Relaxed structures: P63/mmc Ti2GaN(0001) on Im-3m W(111)

9 cells of Ti2GaN(0001) on 4 of W(111), with [1-210] along [10-1]; the film is strained by −0.5% and −0.5% in the plane and +0.4% along its normal. The learned potential PET-MAD placed the film on the substrate, for up to three pairs of terminations. DFT then relaxed up to 6 Å on each side of the interface, with the rest of the substrate held and the rest of the film rigid, and the same atoms of each slab alone.

The interface (18 Ga, 18 N, 36 Ti and 52 W atoms), relaxed in r2SCAN+rVV10:
124
Lattice="8.9346 0 0 -4.4673 7.7376 0 0 0 38.4" pbc="T T F"
W -2.229 3.865 7.383
W 2.238 3.865 7.383
W -4.463 7.734 7.383
W 0.005 7.734 7.383
W 2.24 1.286 8.113
W 6.708 1.286 8.113
W 0.007 5.154 8.113
W 4.474 5.154 8.113
W 0.004 2.573 8.9
W 4.471 2.573 8.9
W -2.229 6.442 8.9
W 2.238 6.442 8.9
W -2.23 3.867 9.87
W 2.238 3.867 9.87
W -4.463 7.735 9.87
W 0.004 7.735 9.87
W 2.237 1.288 10.786
W 6.704 1.288 10.786
W 0.003 5.157 10.786
W 4.47 5.157 10.786
W 0.002 2.579 11.696
W 4.469 2.579 11.696
W -2.232 6.447 11.696
W 2.235 6.447 11.696
W 0 0 12.619
W 4.467 0 12.619
W -2.234 3.869 12.619
W 2.234 3.869 12.619
W 6.705 1.28 13.537
W 0.01 5.16 13.537
W 4.467 5.159 13.536
W 2.239 1.286 13.556
W 0.009 2.574 14.436
W 4.458 2.572 14.439
W 2.237 6.446 14.448
W -2.232 6.46 14.439
W -2.23 3.867 15.263
W 2.234 3.878 15.336
W 0.014 7.73 15.336
W 4.46 7.733 15.336
W 6.704 1.262 16.296
W 0.026 5.171 16.296
W 4.459 5.164 16.289
W 2.238 1.288 16.37
W -0.02 2.592 17.196
W 4.492 2.596 17.198
W -2.235 6.419 17.198
W 2.239 6.446 17.403
W -2.23 3.867 17.765
W 0.03 0.015 17.864
W 4.438 0.017 17.86
W 2.236 3.837 17.865
Ti 6.705 2.104 19.79
Ti -0.696 4.758 19.787
Ti 5.173 4.758 19.785
Ti 0.76 2.147 19.936
Ti 3.703 2.148 19.929
Ti -2.236 7.337 19.929
Ti 2.236 4.755 20.173
Ti 0.759 7.306 20.168
Ti 3.707 7.303 20.174
N -0.752 3.021 21.048
N 5.215 3.019 21.047
N -2.234 5.591 21.046
N 0.755 0.443 21.203
N 3.709 0.445 21.201
N 6.696 0.488 21.188
N 2.234 3.005 21.203
N 0.698 5.573 21.187
N 3.768 5.569 21.189
Ti -2.237 3.878 22.197
Ti -0.749 1.336 22.294
Ti 2.229 1.299 22.303
Ti 5.209 1.337 22.293
Ti 0.708 3.861 22.294
Ti 3.751 3.859 22.296
Ti -3.694 6.439 22.296
Ti -0.781 6.437 22.292
Ti 2.229 6.457 22.37
Ga 0.747 2.157 24.456
Ga 3.725 2.157 24.456
Ga 6.703 2.157 24.456
Ga -0.742 4.736 24.456
Ga 2.236 4.736 24.456
Ga 5.214 4.736 24.456
Ga -2.232 7.315 24.456
Ga 0.747 7.315 24.456
Ga 3.725 7.315 24.456
Ti -0.746 1.293 26.593
Ti 2.232 1.293 26.593
Ti 5.21 1.293 26.593
Ti -2.235 3.873 26.593
Ti 0.743 3.873 26.593
Ti 3.721 3.873 26.593
Ti -3.724 6.452 26.593
Ti -0.746 6.452 26.593
Ti 2.232 6.452 26.593
N 0.743 0.434 27.756
N 3.721 0.434 27.756
N 6.7 0.434 27.756
N -0.746 3.014 27.756
N 2.232 3.014 27.756
N 5.21 3.014 27.756
N -2.235 5.593 27.756
N 0.743 5.593 27.756
N 3.721 5.593 27.756
Ti 0.745 2.154 28.914
Ti 3.723 2.154 28.914
Ti 6.701 2.154 28.914
Ti -0.744 4.734 28.914
Ti 2.234 4.734 28.914
Ti 5.212 4.734 28.914
Ti -2.233 7.313 28.914
Ti 0.745 7.313 28.914
Ti 3.723 7.313 28.914
Ga -0.743 1.294 31.076
Ga 2.235 1.294 31.076
Ga 5.213 1.294 31.076
Ga -2.232 3.873 31.076
Ga 0.746 3.873 31.076
Ga 3.724 3.873 31.076
Ga -3.721 6.453 31.076
Ga -0.743 6.453 31.076
Ga 2.235 6.453 31.076

The strained slab of P63/mmc Ti2GaN(0001) alone (18 Ga, 18 N and 36 Ti atoms), relaxed in r2SCAN+rVV10:
72
Lattice="8.9346 0 0 -4.4673 7.7376 0 0 0 25.6" pbc="T T F"
Ti 0.76 2.147 7.261
Ti 3.738 2.147 7.261
Ti 6.717 2.147 7.261
Ti -0.729 4.726 7.261
Ti 2.249 4.726 7.261
Ti 5.228 4.726 7.261
Ti -2.218 7.305 7.261
Ti 0.76 7.305 7.261
Ti 3.738 7.305 7.261
N 0.756 0.43 8.395
N 3.734 0.43 8.395
N 6.712 0.43 8.395
N -0.733 3.009 8.395
N 2.245 3.009 8.395
N 5.223 3.009 8.395
N -2.222 5.588 8.395
N 0.756 5.588 8.395
N 3.734 5.588 8.395
Ti 0.753 3.87 9.55
Ti -0.736 1.291 9.55
Ti 2.242 1.291 9.55
Ti 5.22 1.291 9.55
Ti -2.225 3.87 9.55
Ti 3.731 3.87 9.55
Ti -3.715 6.45 9.55
Ti -0.736 6.45 9.55
Ti 2.242 6.45 9.55
Ga 0.758 2.149 11.712
Ga 3.737 2.149 11.712
Ga 6.715 2.149 11.712
Ga -0.731 4.728 11.712
Ga 2.248 4.728 11.712
Ga 5.226 4.728 11.712
Ga -2.22 7.308 11.712
Ga 0.758 7.308 11.712
Ga 3.737 7.308 11.712
Ti -0.734 1.286 13.849
Ti 2.244 1.286 13.849
Ti 5.222 1.286 13.849
Ti -2.223 3.865 13.849
Ti 0.755 3.865 13.849
Ti 3.733 3.865 13.849
Ti -3.712 6.444 13.849
Ti -0.734 6.444 13.849
Ti 2.244 6.444 13.849
N 0.755 0.427 15.011
N 3.733 0.427 15.011
N 6.711 0.427 15.011
N -0.734 3.006 15.011
N 2.244 3.006 15.011
N 5.222 3.006 15.011
N -2.223 5.585 15.011
N 0.755 5.585 15.011
N 3.733 5.585 15.011
Ti 0.757 2.147 16.169
Ti 3.735 2.147 16.169
Ti 6.713 2.147 16.169
Ti -0.733 4.726 16.169
Ti 2.246 4.726 16.169
Ti 5.224 4.726 16.169
Ti -2.222 7.305 16.169
Ti 0.757 7.305 16.169
Ti 3.735 7.305 16.169
Ga -0.731 1.287 18.332
Ga 2.247 1.287 18.332
Ga 5.225 1.287 18.332
Ga -2.22 3.866 18.332
Ga 0.758 3.866 18.332
Ga 3.736 3.866 18.332
Ga -3.709 6.445 18.332
Ga -0.731 6.445 18.332
Ga 2.247 6.445 18.332
